Relaxed structures from a DFT study of an O vacancy near the interface of amorphous Al2O3 on bixbyite In2O3(001)

They can include metastable forms and reference structures, such as a clean host or a free molecule. Learned potentials proposed many of the starting structures, and made any amorphous part.

A reaction's end (Al44H2In48O137), relaxed in r2SCAN:
231
Lattice="10.1571 0 0 0 10.1571 0 0 0 26.5713" pbc="T T T"
O 6.563 4.026 0.105
O 1.944 4.522 0.186
O 3.867 9.415 0.322
In 2.649 7.715 0.908
In 0.087 4.948 1.008
In 7.877 2.674 1.129
In 7.584 7.711 1.13
In 0.204 9.782 1.059
In 5.266 0.532 1.243
In 2.711 2.799 1.17
In 5.293 5.395 1.169
O 9.314 1.209 2.083
O 1.19 6.405 2.118
O 6.306 9.07 2.124
O 4.206 4 2.212
O 3.993 6.762 2.296
O 1.723 9.127 2.398
O 3.659 1.323 2.522
O 8.77 4.121 2.466
O 6.762 6.287 2.49
O 9.069 8.618 2.454
O 6.505 1.708 2.618
O 1.391 3.61 2.639
In 7.835 0.097 3.307
In 2.662 5.219 3.284
In 10.003 2.655 3.649
In 0.499 7.738 3.631
In 5.523 7.717 3.637
In 4.928 2.662 3.739
In 2.681 0.134 3.959
In 7.81 5.208 4.024
O 4.033 8.707 4.732
O 8.772 1.248 4.849
O 1.379 1.695 4.813
O 6.468 3.659 4.808
O 9.131 6.787 4.783
O 6.816 9.164 4.837
O 3.681 4.131 4.89
O 1.761 6.34 4.862
O 9.243 4.016 5.236
O 6.351 6.424 5.22
O 1.284 9.094 5.194
O 4.128 1.317 5.26
In 0.194 0.489 6.197
In 2.725 2.695 6.204
In 7.819 2.681 6.198
In 5.259 4.884 6.216
In 0.198 5.566 6.197
In 2.716 7.764 6.189
In 7.794 7.764 6.188
In 5.272 9.955 6.179
O 6.387 1.348 7.164
O 1.315 4.043 7.199
O 4.15 6.433 7.188
O 9.233 9.108 7.153
O 6.857 4.117 7.537
O 8.794 6.357 7.534
O 3.694 9.193 7.523
O 1.767 1.269 7.561
O 9.166 1.726 7.624
O 1.4 6.807 7.631
O 6.467 8.748 7.61
O 4.077 3.66 7.655
In 7.815 0.16 8.381
In 2.742 5.24 8.419
In 0.56 2.69 8.744
In 5.644 2.697 8.746
In 4.924 7.793 8.727
In 10.033 7.792 8.727
In 2.754 0.171 9.08
In 7.854 5.224 9.061
O 6.497 6.816 9.793
O 6.876 1.28 9.936
O 4.091 1.74 9.879
O 9.197 3.658 9.868
O 1.412 8.759 9.889
O 8.826 9.227 9.909
O 1.788 4.128 9.977
O 3.703 6.388 9.968
O 1.329 1.366 10.335
O 6.455 4.043 10.29
O 9.295 6.422 10.293
O 4.171 9.158 10.302
In 5.332 5.597 11.213
In 7.853 7.785 11.199
In 5.272 0.55 11.298
In 2.758 2.691 11.318
In 7.887 2.702 11.279
In 0.226 4.874 11.303
In 2.764 7.846 11.301
In 0.23 9.999 11.31
O 4.209 4.091 12.158
O 6.404 9.122 12.159
O 1.322 6.444 12.325
O 9.304 1.369 12.39
O 6.95 6.305 12.515
O 6.532 1.801 12.643
O 9.185 8.753 12.619
O 3.729 1.352 12.741
O 8.87 4.093 12.659
O 4.127 6.934 12.712
O 1.789 9.203 12.71
O 1.454 3.654 12.77
In 7.786 0.129 13.391
In 2.803 5.302 13.389
In 5.785 7.651 13.733
In 4.991 2.791 13.787
In 0.476 7.736 13.817
In 10.129 2.712 13.975
In 7.987 5.269 14.165
In 2.79 10.141 14.335
O 3.897 4.317 14.833
O 6.943 8.986 14.831
O 8.926 7.025 14.852
O 6.756 3.582 15.053
O 8.741 1.139 15.182
O 5.762 1.316 15.214
O 1.238 1.437 15.224
O 6.213 6.145 15.176
O 2.134 6.361 15.224
O 9.393 4.142 15.391
O 1.095 8.889 15.479
Al 7.285 2.007 15.765
H 4.281 8.115 15.949
Al 7.983 8.108 15.924
Al 0.052 0.181 16.135
Al 6.015 4.751 16.204
H 4.68 7.513 16.151
Al 4.589 0.588 16.261
Al 3.089 5.018 16.302
O 1.617 3.989 16.469
Al 1.633 7.355 16.683
Al 0.042 4.81 16.808
Al 1.849 2.245 16.91
O 9.093 9.105 16.915
O 3.585 1.833 16.965
O 4.633 4.287 17.177
O 0.093 6.546 17.236
O 7.462 4.898 17.347
O 6.995 7.644 17.307
O 7.3 2.087 17.533
O 5.528 9.995 17.52
O 0.585 1.126 17.598
O 2.901 6.263 17.615
O 1.381 8.587 18.008
Al 4.022 3.13 18.444
Al 7.962 3.508 18.414
O 9.722 4.01 18.416
Al 7.44 6.332 18.364
Al 9.786 8.173 18.363
Al 5.798 8.409 18.465
Al 6.469 0.863 18.712
O 2.239 2.934 18.653
O 4.116 8.188 18.952
O 5.933 6.52 19.218
Al 0.68 0.76 19.343
Al 3.669 6.371 19.302
Al 2.523 8.77 19.323
O 4.972 1.843 19.414
O 8.732 6.992 19.421
O 6.789 9.409 19.528
Al 0.965 3.658 19.591
O 9.682 9.548 19.646
O 6.861 3.928 19.685
O 4.128 4.54 19.661
O 2.38 0.302 19.789
O 7.628 1.443 20.025
O 2.094 7.277 20.134
O 0.169 2.206 20.265
Al 5.832 5.267 20.546
O 1.751 4.766 20.715
Al 8.15 9.879 20.661
Al 3.896 1.027 20.782
Al 6.42 2.568 20.89
O 4.301 6.331 21.163
Al 8.425 6.831 21.23
O 3.038 2.428 21.543
Al 3.565 4.222 21.47
Al 1.48 6.361 21.489
O 5.51 1.201 21.744
Al 9.252 2.289 21.71
O 7.181 5.718 21.662
O 5.383 3.929 21.757
O 7.784 8.413 21.787
O 3.687 9.474 21.758
O 9.922 6.189 21.965
O 9.08 0.544 22.064
O 7.719 2.997 22.067
Al 3.964 7.714 22.2
O 0.179 3.392 22.627
O 2.325 7.312 22.769
O 1.431 0.921 22.94
Al 1.878 2.8 22.942
Al 6.846 4.248 23.046
O 2.803 4.447 23.102
Al 2.886 10.128 23.187
Al 10.111 0.038 23.406
Al 9.896 4.988 23.378
Al 6.88 8.307 23.357
Al 5.678 1.18 23.485
O 5.165 7.754 23.51
O 0.072 8.527 23.929
O 6.846 10.02 24.006
O 4.054 0.896 24.115
O 6.119 2.731 24.149
O 8.362 4.689 24.111
O 6.055 5.395 24.141
O 7.905 7.368 24.414
O 0.851 5.829 24.493
Al 1.714 7.637 24.5
O 2.469 9.29 24.627
O 1.698 2.974 24.713
O 9.458 1.005 24.799
Al 4.816 6.375 24.904
Al 2.405 4.761 25.018
Al 7.443 5.774 25.244
Al 7.886 0.329 25.391
O 3.116 6.778 25.359
Al 9.408 7.752 25.378
Al 0.444 2.165 25.617
Al 5.315 3.232 25.625
O 4.196 4.606 25.584
Al 3.199 0.417 25.739
O 6.028 6.751 26.273
O 0.851 8.021 26.297
O 8.58 9.12 26.308
O 4.225 1.957 26.427
O 6.913 1.177 26.518
O 8.776 6.313 26.505
O 1.569 1.076 26.566
O 9.575 3.185 26.551

A reaction's end (Al44H2In48O137), relaxed in r2SCAN:
231
Lattice="10.1571 0 0 0 10.1571 0 0 0 26.5713" pbc="T T T"
O 6.569 4.02 0.113
O 1.954 4.528 0.189
O 3.87 9.412 0.318
In 2.651 7.712 0.91
In 0.09 4.941 1.012
In 7.879 2.666 1.131
In 7.589 7.705 1.13
In 0.208 9.783 1.06
In 5.27 0.524 1.24
In 2.713 2.795 1.169
In 5.29 5.387 1.161
O 9.311 1.2 2.083
O 1.19 6.399 2.113
O 6.305 9.058 2.12
O 4.207 3.991 2.214
O 3.99 6.75 2.288
O 1.72 9.116 2.395
O 3.654 1.308 2.518
O 8.77 4.109 2.466
O 6.761 6.276 2.484
O 9.069 8.612 2.454
O 6.503 1.695 2.617
O 1.385 3.596 2.636
In 7.827 0.08 3.307
In 2.66 5.202 3.281
In 0.488 7.718 3.628
In 5.518 7.698 3.631
In 4.917 2.639 3.736
In 9.998 2.638 3.65
In 2.675 0.111 3.955
In 7.794 5.183 4.02
O 4.02 8.678 4.724
O 8.761 1.224 4.848
O 1.365 1.664 4.809
O 6.456 3.63 4.807
O 9.119 6.76 4.773
O 6.803 9.138 4.832
O 3.665 4.097 4.89
O 1.745 6.31 4.851
O 9.223 3.985 5.235
O 6.336 6.392 5.211
O 1.273 9.066 5.188
O 4.117 1.285 5.255
In 0.178 0.453 6.194
In 7.8 2.647 6.199
In 2.71 2.655 6.201
In 5.244 4.846 6.212
In 0.18 5.532 6.184
In 2.699 7.729 6.179
In 7.776 7.73 6.178
In 5.255 9.918 6.176
O 9.21 9.072 7.141
O 6.365 1.311 7.165
O 1.29 3.997 7.187
O 4.126 6.391 7.157
O 6.829 4.072 7.538
O 8.765 6.312 7.521
O 3.678 9.153 7.517
O 1.751 1.228 7.562
O 9.146 1.685 7.622
O 1.372 6.764 7.61
O 6.445 8.706 7.603
O 4.056 3.606 7.657
In 7.788 0.121 8.376
In 2.711 5.189 8.395
In 0.537 2.648 8.741
In 4.903 7.739 8.713
In 9.998 7.74 8.709
In 5.614 2.652 8.756
In 2.73 0.115 9.078
In 7.823 5.184 9.055
O 6.465 6.76 9.785
O 6.848 1.24 9.937
O 4.066 1.681 9.922
O 9.163 3.607 9.865
O 3.675 6.326 9.905
O 1.382 8.702 9.85
O 8.788 9.172 9.892
O 1.756 4.076 9.972
O 1.304 1.312 10.332
O 6.427 4 10.291
O 9.257 6.376 10.284
O 4.138 9.1 10.301
In 5.295 5.539 11.215
In 7.807 7.732 11.204
In 5.252 0.485 11.307
In 2.715 2.631 11.326
In 7.845 2.663 11.284
In 0.182 4.824 11.29
In 2.727 7.752 11.255
In 0.176 9.942 11.266
O 4.187 3.971 12.145
O 6.411 9.099 12.124
O 1.267 6.378 12.321
O 9.277 1.333 12.378
O 6.88 6.316 12.547
O 4.086 6.749 12.579
O 9.162 8.702 12.601
O 1.72 9.127 12.616
O 6.486 1.76 12.657
O 8.815 4.069 12.66
O 3.67 1.288 12.848
O 1.409 3.599 12.757
In 7.782 0.087 13.368
In 2.768 5.237 13.361
In 4.975 2.777 13.807
In 0.447 7.689 13.796
In 5.622 7.708 13.758
In 10.074 2.709 13.977
H 4.198 8.885 13.995
In 7.937 5.299 14.147
In 2.668 10.113 14.193
O 3.857 4.285 14.823
O 6.981 8.996 14.819
O 8.936 7.004 14.881
O 6.733 3.584 15.071
O 8.753 1.18 15.181
O 1.295 1.446 15.206
O 6.16 6.186 15.184
O 2.172 6.399 15.202
O 5.703 1.3 15.257
O 9.393 4.179 15.375
O 1.126 8.937 15.396
Al 7.259 1.998 15.766
Al 7.996 8.127 15.915
H 3.463 9.815 15.919
Al 0.077 0.211 16.123
Al 6.028 4.795 16.215
Al 3.114 5.058 16.283
Al 4.623 0.658 16.445
O 1.626 4.037 16.469
Al 1.684 7.382 16.665
Al 0.047 4.849 16.79
Al 1.87 2.303 16.918
O 9.14 9.12 16.891
O 3.614 1.939 17.006
O 4.645 4.346 17.178
O 0.141 6.582 17.232
O 7.483 4.932 17.341
O 7.033 7.681 17.321
O 7.318 2.106 17.539
O 0.61 1.169 17.58
O 2.95 6.322 17.589
O 5.608 10.024 17.597
O 1.425 8.636 17.964
Al 9.832 8.197 18.346
Al 7.979 3.54 18.404
O 9.734 4.051 18.41
Al 7.482 6.362 18.364
Al 4.039 3.186 18.451
Al 5.852 8.422 18.512
O 2.248 2.987 18.664
Al 6.532 0.889 18.761
O 4.152 8.218 18.955
O 5.988 6.563 19.238
Al 0.713 0.801 19.329
Al 3.684 6.409 19.296
Al 2.554 8.807 19.296
O 5.007 1.89 19.425
O 8.778 7.018 19.419
Al 0.971 3.703 19.595
O 6.841 9.428 19.577
O 9.728 9.577 19.633
O 6.886 3.959 19.684
O 4.15 4.586 19.661
O 2.416 0.339 19.766
O 7.677 1.477 20.05
O 2.102 7.314 20.105
O 0.188 2.238 20.257
Al 5.856 5.302 20.551
O 1.774 4.805 20.716
Al 8.207 9.892 20.68
Al 3.921 1.061 20.782
Al 6.436 2.603 20.894
O 4.319 6.372 21.156
Al 8.453 6.85 21.226
O 3.055 2.458 21.539
Al 3.581 4.253 21.474
Al 1.495 6.403 21.472
O 5.53 1.23 21.745
Al 9.264 2.311 21.698
O 7.205 5.744 21.668
O 5.4 3.962 21.755
O 7.834 8.429 21.801
O 3.706 9.503 21.752
O 9.945 6.21 21.961
O 9.116 0.567 22.067
O 7.735 3.022 22.073
Al 3.986 7.746 22.201
O 0.196 3.414 22.614
O 2.341 7.34 22.754
O 1.453 0.944 22.942
Al 1.894 2.822 22.942
Al 6.864 4.266 23.053
O 2.826 4.464 23.11
Al 2.906 10.15 23.184
Al 10.137 0.055 23.413
Al 9.915 5.007 23.372
Al 6.905 8.32 23.355
Al 5.699 1.195 23.486
O 5.186 7.774 23.508
O 0.088 8.542 23.929
O 6.869 10.033 24
O 4.076 0.907 24.117
O 8.382 4.707 24.111
O 6.07 5.412 24.141
O 6.132 2.747 24.15
O 7.922 7.381 24.419
O 0.865 5.85 24.489
Al 1.728 7.65 24.491
O 2.485 9.301 24.617
O 1.703 2.994 24.711
O 9.473 1.015 24.801
Al 4.833 6.388 24.904
Al 2.421 4.781 25.022
Al 7.46 5.79 25.243
O 3.128 6.781 25.344
Al 7.902 0.333 25.392
Al 9.427 7.758 25.38
Al 0.456 2.176 25.617
Al 5.324 3.231 25.63
O 4.214 4.615 25.595
Al 3.211 0.421 25.738
O 6.041 6.755 26.274
O 0.868 8.031 26.293
O 8.595 9.125 26.311
O 4.232 1.958 26.428
O 6.916 1.175 26.512
O 8.79 6.318 26.505
O 1.579 1.083 26.562
O 9.579 3.185 26.554

A reaction's end (Al44H2In48O137), relaxed in r2SCAN:
231
Lattice="10.1571 0 0 0 10.1571 0 0 0 26.5713" pbc="T T T"
O 6.561 4.026 0.106
O 1.944 4.521 0.186
O 3.867 9.416 0.322
In 2.65 7.715 0.908
In 0.087 4.948 1.009
In 7.877 2.674 1.13
In 7.584 7.711 1.131
In 0.204 9.782 1.06
In 5.266 0.532 1.243
In 2.71 2.8 1.171
In 5.294 5.395 1.17
O 9.314 1.209 2.083
O 1.19 6.406 2.118
O 6.306 9.07 2.124
O 4.206 4 2.212
O 3.993 6.762 2.296
O 1.723 9.127 2.398
O 3.659 1.323 2.522
O 8.77 4.121 2.466
O 6.762 6.287 2.49
O 9.069 8.619 2.455
O 6.505 1.708 2.618
O 1.39 3.61 2.639
In 7.835 0.097 3.307
In 2.662 5.219 3.285
In 10.003 2.655 3.649
In 0.499 7.739 3.631
In 5.523 7.718 3.638
In 4.928 2.662 3.739
In 2.681 0.134 3.96
In 7.81 5.209 4.024
O 4.033 8.707 4.733
O 8.772 1.248 4.849
O 1.379 1.696 4.813
O 6.468 3.66 4.808
O 9.132 6.787 4.783
O 6.816 9.164 4.838
O 3.681 4.132 4.89
O 1.761 6.34 4.862
O 9.243 4.016 5.237
O 6.351 6.424 5.22
O 1.284 9.094 5.194
O 4.128 1.317 5.26
In 0.194 0.489 6.197
In 2.725 2.695 6.205
In 7.819 2.682 6.198
In 5.259 4.884 6.216
In 0.198 5.566 6.197
In 2.716 7.765 6.189
In 7.795 7.764 6.188
In 5.272 9.955 6.179
O 6.387 1.348 7.164
O 1.315 4.043 7.199
O 4.15 6.433 7.188
O 9.233 9.108 7.153
O 6.858 4.117 7.538
O 8.794 6.357 7.534
O 3.694 9.194 7.524
O 1.767 1.269 7.562
O 9.166 1.726 7.624
O 1.4 6.807 7.631
O 6.467 8.748 7.61
O 4.078 3.66 7.655
In 7.815 0.16 8.381
In 2.742 5.241 8.419
In 0.561 2.69 8.744
In 5.644 2.698 8.746
In 4.924 7.793 8.727
In 10.034 7.792 8.727
In 2.754 0.171 9.08
In 7.854 5.224 9.061
O 6.497 6.816 9.793
O 6.877 1.28 9.936
O 4.091 1.74 9.88
O 9.197 3.658 9.868
O 1.412 8.759 9.889
O 8.826 9.227 9.909
O 1.788 4.128 9.977
O 3.703 6.388 9.968
O 1.33 1.367 10.335
O 6.456 4.044 10.29
O 9.295 6.422 10.293
O 4.171 9.158 10.302
In 5.332 5.597 11.213
In 7.853 7.785 11.198
In 5.273 0.55 11.299
In 2.758 2.691 11.319
In 7.887 2.702 11.279
In 0.226 4.874 11.303
In 2.764 7.846 11.301
In 0.231 9.999 11.31
O 4.21 4.091 12.158
O 6.404 9.122 12.159
O 1.322 6.444 12.325
O 9.305 1.369 12.39
O 6.95 6.305 12.514
O 6.532 1.801 12.643
O 9.185 8.754 12.619
O 3.729 1.352 12.741
O 8.87 4.093 12.659
O 4.127 6.934 12.713
O 1.789 9.203 12.71
O 1.454 3.654 12.769
In 7.787 0.129 13.39
In 2.803 5.302 13.389
In 5.785 7.651 13.733
In 4.99 2.791 13.788
In 0.476 7.737 13.816
In 10.129 2.712 13.975
In 7.987 5.269 14.165
In 2.791 10.141 14.335
O 3.894 4.315 14.833
O 6.943 8.986 14.831
O 8.926 7.025 14.851
O 6.755 3.582 15.053
O 8.741 1.139 15.182
O 5.762 1.315 15.215
O 1.238 1.437 15.224
O 6.212 6.144 15.175
O 2.135 6.361 15.225
O 9.393 4.141 15.391
O 1.094 8.888 15.479
Al 7.285 2.007 15.765
H 4.278 8.112 15.949
Al 7.984 8.108 15.924
Al 0.052 0.181 16.135
Al 6.015 4.751 16.205
H 4.676 7.51 16.152
Al 4.589 0.588 16.261
Al 3.088 5.017 16.302
O 1.615 3.988 16.469
Al 1.632 7.354 16.682
Al 0.041 4.81 16.807
Al 1.85 2.245 16.909
O 9.093 9.106 16.916
O 3.585 1.833 16.966
O 4.633 4.288 17.177
O 0.091 6.546 17.235
O 7.462 4.897 17.347
O 6.997 7.643 17.307
O 7.299 2.087 17.533
O 5.526 9.993 17.521
O 0.586 1.126 17.597
O 2.898 6.261 17.616
O 1.382 8.587 18.008
Al 4.022 3.13 18.443
Al 7.962 3.508 18.414
O 9.721 4.01 18.416
Al 7.443 6.333 18.364
Al 9.786 8.174 18.364
Al 5.799 8.405 18.467
Al 6.468 0.862 18.711
O 2.239 2.935 18.653
O 4.115 8.184 18.953
O 5.939 6.522 19.221
Al 0.68 0.76 19.342
Al 3.661 6.369 19.304
Al 2.523 8.77 19.322
O 4.971 1.844 19.414
O 8.735 6.993 19.422
O 6.789 9.408 19.529
Al 0.965 3.659 19.59
O 9.682 9.549 19.646
O 6.861 3.928 19.685
O 4.128 4.541 19.66
O 2.381 0.303 19.788
O 7.627 1.443 20.025
O 2.092 7.278 20.134
O 0.169 2.206 20.265
Al 5.832 5.268 20.546
O 1.751 4.768 20.714
Al 8.15 9.879 20.661
Al 3.896 1.027 20.782
Al 6.42 2.568 20.889
O 4.298 6.331 21.163
Al 8.425 6.831 21.23
O 3.038 2.429 21.542
Al 3.566 4.223 21.47
Al 1.479 6.361 21.49
O 5.509 1.201 21.744
Al 9.252 2.289 21.71
O 7.181 5.717 21.663
O 5.382 3.93 21.757
O 7.784 8.413 21.787
O 3.686 9.474 21.758
O 9.921 6.189 21.966
O 9.08 0.544 22.064
O 7.719 2.997 22.067
Al 3.964 7.714 22.2
O 0.178 3.393 22.626
O 2.324 7.313 22.769
O 1.43 0.921 22.939
Al 1.877 2.8 22.941
Al 6.846 4.248 23.046
O 2.802 4.447 23.101
Al 2.885 10.129 23.187
Al 10.111 0.038 23.406
Al 9.896 4.988 23.379
Al 6.88 8.308 23.357
Al 5.678 1.181 23.485
O 5.164 7.754 23.51
O 0.072 8.528 23.929
O 6.846 10.02 24.006
O 4.054 0.897 24.115
O 6.118 2.731 24.149
O 8.362 4.689 24.112
O 6.055 5.396 24.141
O 7.905 7.369 24.415
O 0.851 5.83 24.493
Al 1.714 7.637 24.501
O 2.468 9.29 24.627
O 1.697 2.974 24.712
O 9.458 1.006 24.799
Al 4.816 6.375 24.905
Al 2.405 4.761 25.017
Al 7.443 5.775 25.244
Al 7.886 0.329 25.391
O 3.116 6.779 25.359
Al 9.408 7.752 25.379
Al 0.444 2.165 25.617
Al 5.314 3.232 25.626
O 4.196 4.606 25.583
Al 3.199 0.418 25.739
O 6.027 6.751 26.273
O 0.851 8.021 26.297
O 8.58 9.12 26.309
O 4.224 1.957 26.427
O 6.912 1.177 26.517
O 8.776 6.313 26.505
O 1.569 1.077 26.566
O 9.574 3.186 26.551

A reaction's end (Al44H2In48O137), relaxed in r2SCAN:
231
Lattice="10.1571 0 0 0 10.1571 0 0 0 26.5713" pbc="T T T"
O 6.549 3.999 0.13
O 1.954 4.519 0.19
O 3.867 9.407 0.331
In 2.645 7.711 0.918
In 0.089 4.929 1.026
In 7.874 2.656 1.137
In 7.587 7.705 1.134
In 0.202 9.788 1.066
In 2.704 2.791 1.178
In 5.297 5.384 1.181
In 5.263 0.525 1.251
O 9.302 1.201 2.094
O 1.178 6.402 2.122
O 6.298 9.058 2.123
O 4.191 3.997 2.218
O 3.982 6.752 2.295
O 1.708 9.12 2.402
O 3.638 1.312 2.524
O 8.749 4.113 2.472
O 6.752 6.288 2.494
O 9.057 8.618 2.459
O 6.487 1.699 2.624
O 1.366 3.603 2.637
In 7.813 0.085 3.317
In 2.64 5.213 3.291
In 0.469 7.726 3.637
In 5.494 7.716 3.639
In 4.896 2.647 3.747
In 9.972 2.655 3.662
In 2.644 0.129 3.967
In 7.772 5.197 4.031
O 3.988 8.694 4.734
O 1.334 1.683 4.816
O 6.423 3.653 4.811
O 9.086 6.783 4.787
O 6.77 9.159 4.84
O 8.728 1.246 4.856
O 3.637 4.115 4.893
O 1.717 6.328 4.863
O 9.192 4.007 5.245
O 6.301 6.412 5.218
O 1.234 9.088 5.195
O 4.077 1.307 5.264
In 0.137 0.476 6.206
In 2.668 2.684 6.211
In 7.76 2.673 6.208
In 5.202 4.877 6.222
In 0.139 5.563 6.202
In 2.658 7.757 6.195
In 7.734 7.753 6.193
In 5.211 9.939 6.186
O 6.317 1.339 7.164
O 1.249 4.03 7.194
O 4.085 6.423 7.183
O 9.162 9.101 7.157
O 6.783 4.102 7.543
O 8.716 6.341 7.54
O 3.623 9.189 7.53
O 1.695 1.266 7.566
O 9.094 1.712 7.632
O 1.321 6.8 7.625
O 6.393 8.729 7.613
O 4.005 3.648 7.659
In 7.731 0.15 8.385
In 2.665 5.232 8.414
In 0.474 2.693 8.748
In 4.841 7.782 8.739
In 9.94 7.773 8.733
In 5.554 2.682 8.754
In 2.657 0.156 9.089
In 7.755 5.225 9.073
O 6.398 6.802 9.814
O 6.771 1.266 9.934
O 3.993 1.726 9.907
O 9.098 3.655 9.87
O 1.31 8.75 9.866
O 8.713 9.204 9.914
O 1.688 4.134 9.971
O 3.607 6.38 9.95
O 1.226 1.365 10.337
O 6.349 4.043 10.29
O 9.186 6.425 10.312
O 4.062 9.143 10.314
In 5.226 5.585 11.246
In 7.726 7.778 11.239
In 5.16 0.528 11.315
In 2.655 2.702 11.316
In 7.759 2.698 11.272
In 0.122 4.88 11.302
In 2.649 7.82 11.294
In 0.088 10 11.282
O 4.117 4.041 12.168
O 6.297 9.124 12.168
O 9.153 1.373 12.369
O 1.212 6.434 12.36
O 6.392 1.792 12.639
O 8.723 4.116 12.642
O 6.798 6.353 12.578
O 9.061 8.762 12.64
O 1.624 9.208 12.627
O 4.007 6.844 12.657
O 3.572 1.374 12.796
O 1.334 3.662 12.753
In 7.649 0.117 13.408
In 2.716 5.26 13.397
In 5.528 7.712 13.813
In 0.383 7.765 13.806
In 4.901 2.731 13.852
In 9.948 2.749 13.915
H 4.114 9.225 14.02
In 2.545 0.114 14.223
In 7.876 5.317 14.16
O 3.875 4.291 14.832
O 8.888 7.021 14.882
O 6.856 8.952 14.867
O 1.018 1.45 15.071
O 6.708 3.516 15.088
O 8.618 1.089 15.195
O 5.686 1.185 15.227
O 6.11 6.137 15.227
O 9.376 4.224 15.345
O 2.196 6.335 15.251
O 1.143 8.952 15.416
Al 7.17 1.927 15.808
Al 7.936 8.103 15.926
Al 10.124 0.194 16.082
Al 4.679 0.117 16.229
O 3.264 1.164 16.233
Al 6.006 4.709 16.221
H 4.034 8.761 16.227
Al 3.111 4.984 16.303
O 1.644 3.931 16.431
Al 1.874 2.138 16.736
Al 0.097 4.826 16.742
Al 1.797 7.385 16.671
O 9.118 9.059 16.884
O 4.641 4.08 17.157
O 0.227 6.551 17.219
O 7 7.655 17.344
O 7.455 4.904 17.354
O 0.588 1.115 17.528
O 7.35 2.103 17.564
O 3.062 6.244 17.617
O 5.698 10.064 17.605
O 1.454 8.59 17.993
Al 9.859 8.116 18.308
Al 8.026 3.534 18.397
O 9.799 3.999 18.353
Al 7.436 6.331 18.374
O 2.423 2.808 18.5
Al 5.866 8.473 18.496
Al 4.148 3.23 18.611
Al 6.582 0.898 18.768
O 4.202 8.242 19.012
O 5.935 6.497 19.242
Al 0.731 0.709 19.267
Al 3.818 6.425 19.314
Al 2.58 8.763 19.319
O 5.021 1.85 19.413
O 8.77 6.958 19.395
Al 1.095 3.59 19.459
O 6.857 9.426 19.605
O 9.739 9.507 19.607
O 6.925 3.926 19.702
O 4.209 4.582 19.717
O 2.429 0.294 19.776
O 7.736 1.465 20.071
O 2.188 7.251 20.117
O 0.27 2.179 20.185
O 1.819 4.714 20.615
Al 5.908 5.282 20.61
Al 8.248 9.846 20.678
Al 3.941 1.009 20.785
Al 6.494 2.577 20.929
O 4.376 6.339 21.21
Al 8.513 6.813 21.218
O 3.095 2.431 21.533
Al 3.625 4.222 21.496
Al 1.566 6.299 21.453
Al 9.299 2.278 21.616
O 5.558 1.209 21.743
O 7.264 5.718 21.686
O 5.444 3.929 21.787
O 7.882 8.389 21.801
O 3.731 9.486 21.77
O 10.005 6.157 21.936
O 9.169 0.54 22.037
O 7.784 2.986 22.097
Al 4.002 7.725 22.221
O 0.21 3.387 22.562
O 2.357 7.306 22.749
Al 1.89 2.804 22.916
O 1.479 0.935 22.95
Al 6.91 4.217 23.093
O 2.787 4.477 23.061
Al 2.927 10.14 23.193
Al 6.935 8.291 23.35
Al -0.001 0.046 23.411
Al 9.942 4.971 23.359
Al 5.721 1.168 23.488
O 5.213 7.754 23.52
O 0.105 8.533 23.931
O 6.895 10.011 23.989
O 4.098 0.896 24.125
O 8.418 4.681 24.129
O 6.104 5.387 24.148
O 6.158 2.718 24.165
O 7.946 7.362 24.424
O 0.868 5.839 24.49
Al 1.742 7.632 24.478
O 2.505 9.282 24.618
O 1.69 3.007 24.687
O 9.48 1.008 24.793
Al 4.847 6.358 24.903
Al 2.413 4.782 25.027
Al 7.486 5.78 25.249
O 3.138 6.761 25.341
Al 7.913 0.322 25.391
Al 9.446 7.748 25.386
O 4.207 4.588 25.545
Al 0.457 2.177 25.608
Al 5.321 3.213 25.631
Al 3.214 0.41 25.745
O 6.048 6.733 26.278
O 0.88 8.026 26.296
O 8.607 9.116 26.311
O 4.228 1.949 26.434
O 6.921 1.155 26.515
O 8.797 6.311 26.519
O 1.58 1.082 26.551
O 9.58 3.172 26.562
